Relaxed crystal structures

TbFe3(BO3)4 (R32), relaxed in r2SCAN+U:
{"group": "R32", "cell": {"a": 9.56, "c": 7.58}, "sites": [["Tb", "3a", 0, 0, 0], ["Fe", "9d", 0.4518, 0, 0], ["B", "3b", 0, 0, 0.5], ["B", "9e", 0.5504, 0, 0.5], ["O", "9e", 0.1438, 0, 0.5], ["O", "9e", 0.4069, 0, 0.5], ["O", "18f", 0.0231, 0.8133, 0.1812]]}

Fe6O(PO4)4(OH)2·H2O (C2), relaxed in r2SCAN+U:
{"group": "C2", "cell": {"a": 7.294, "b": 7.579, "c": 13.037, "beta": 91.65}, "sites": [["Fe", "4c", 0.8881, 0.5071, 0.121], ["Fe", "4c", 0.1233, 0.7406, 0.1226], ["Fe", "4c", 0.6434, 0.5, 0.369], ["P", "2a", 0, 0.1228, 0], ["P", "4c", 0.7549, 0.864, 0.2537], ["P", "2b", 0, 0.6645, 0.5], ["O", "2a", 0, 0.6197, 0], ["O", "4c", 0.7585, 0.3796, 0.2441], ["O", "2b", 0, 0.1404, 0.5], ["O", "4c", 0.1251, 0.0015, 0.065], ["O", "4c", 0.8844, 0.2431, 0.0674], ["O", "4c", 0.6386, 0.997, 0.1883], ["O", "4c", 0.869, 0.7551, 0.1771], ["O", "4c", 0.8831, 0.9663, 0.3244], ["O", "4c", 0.621, 0.7399, 0.3047], ["O", "4c", 0.3907, 0.0483, 0.4235], ["O", "4c", 0.6423, 0.28, 0.4456], ["H", "4c", 0.8566, 0.3072, 0.2749], ["H", "4c", 0.4027, 0.7174, 0.4715]]}

Fe3(PO4)2F2 (C2), relaxed in r2SCAN+U:
{"group": "C2", "cell": {"a": 7.519, "b": 7.394, "c": 12.997, "beta": 92.69}, "sites": [["Fe", "4c", 0.8841, 0.497, 0.1339], ["Fe", "4c", 0.1419, 0.7529, 0.1334], ["Fe", "4c", 0.6259, 0.5251, 0.3882], ["P", "2a", 0, 0.1244, 0], ["P", "4c", 0.7783, 0.8807, 0.2477], ["P", "2b", 0, 0.6557, 0.5], ["F", "2a", 0, 0.6184, 0], ["F", "4c", 0.7608, 0.398, 0.2489], ["F", "2b", 0, 0.1269, 0.5], ["O", "4c", 0.132, 0.0025, 0.0614], ["O", "4c", 0.8899, 0.2462, 0.0689], ["O", "4c", 0.6402, 0.9909, 0.175], ["O", "4c", 0.8819, 0.756, 0.1699], ["O", "4c", 0.9076, 1.0197, 0.2894], ["O", "4c", 0.6754, 0.763, 0.3164], ["O", "4c", 0.3548, 0.0315, 0.4529], ["O", "4c", 0.5758, 0.275, 0.4154]]}

MgFe3O2(PO4)2 (P21/c), relaxed in r2SCAN+U:
{"group": "P2_1/c", "cell": {"a": 6.434, "b": 7.555, "c": 7.279, "beta": 90.83}, "sites": [["Mg", "2a", 0, 0, 0], ["Fe", "2b", 0.5, 0, 0], ["Fe", "4e", 0.2535, 0.7096, 0.1482], ["P", "4e", 0.2453, 0.1356, 0.3754], ["O", "4e", 0.2521, 0.0237, 0.5487], ["O", "4e", 0.2345, 0.0173, 0.2025], ["O", "4e", 0.2545, 0.8554, 0.8997], ["O", "4e", 0.0558, 0.26, 0.3773], ["O", "4e", 0.4388, 0.2549, 0.3643]]}

MgFe3O2(PO4)2 (P21/m), relaxed in r2SCAN+U:
{"group": "P2_1/m", "cell": {"a": 7.306, "b": 6.434, "c": 7.534, "beta": 88.79}, "sites": [["Mg", "2a", 0, 0, 0], ["Fe", "2d", 0.5, 0, 0.5], ["Fe", "2e", 0.1427, 0.25, 0.7044], ["Fe", "2e", 0.6549, 0.25, 0.7854], ["P", "2e", 0.3708, 0.25, 0.1335], ["P", "2e", 0.878, 0.25, 0.3621], ["O", "2e", 0.5422, 0.25, 0.0164], ["O", "2e", 0.0519, 0.25, 0.4691], ["O", "2e", 0.1948, 0.25, 0.0224], ["O", "2e", 0.7091, 0.25, 0.4887], ["O", "2e", 0.9022, 0.25, 0.8527], ["O", "2e", 0.3951, 0.25, 0.6402], ["O", "4f", 0.3681, 0.0578, 0.2555], ["O", "4f", 0.8713, 0.0587, 0.2398]]}

MgFe3O2(PO4)2 (P21/c), relaxed in r2SCAN+U:
{"group": "P2_1/c", "cell": {"a": 7.587, "b": 7.588, "c": 7.198, "beta": 120.94}, "sites": [["Mg", "2a", 0, 0, 0], ["Fe", "2d", 0.5, 0, 0.5], ["Fe", "4e", 0.7426, 0.2532, -0.0001], ["P", "4e", 0.7576, 0.8741, 0.2529], ["O", "4e", 0.7446, 0.3601, 0.2518], ["O", "4e", 0.9423, 0.7516, 0.377], ["O", "4e", 0.5672, 0.7562, 0.1255], ["O", "4e", 0.797, 0.9942, 0.1072], ["O", "4e", 0.7165, 0.9913, 0.4012]]}
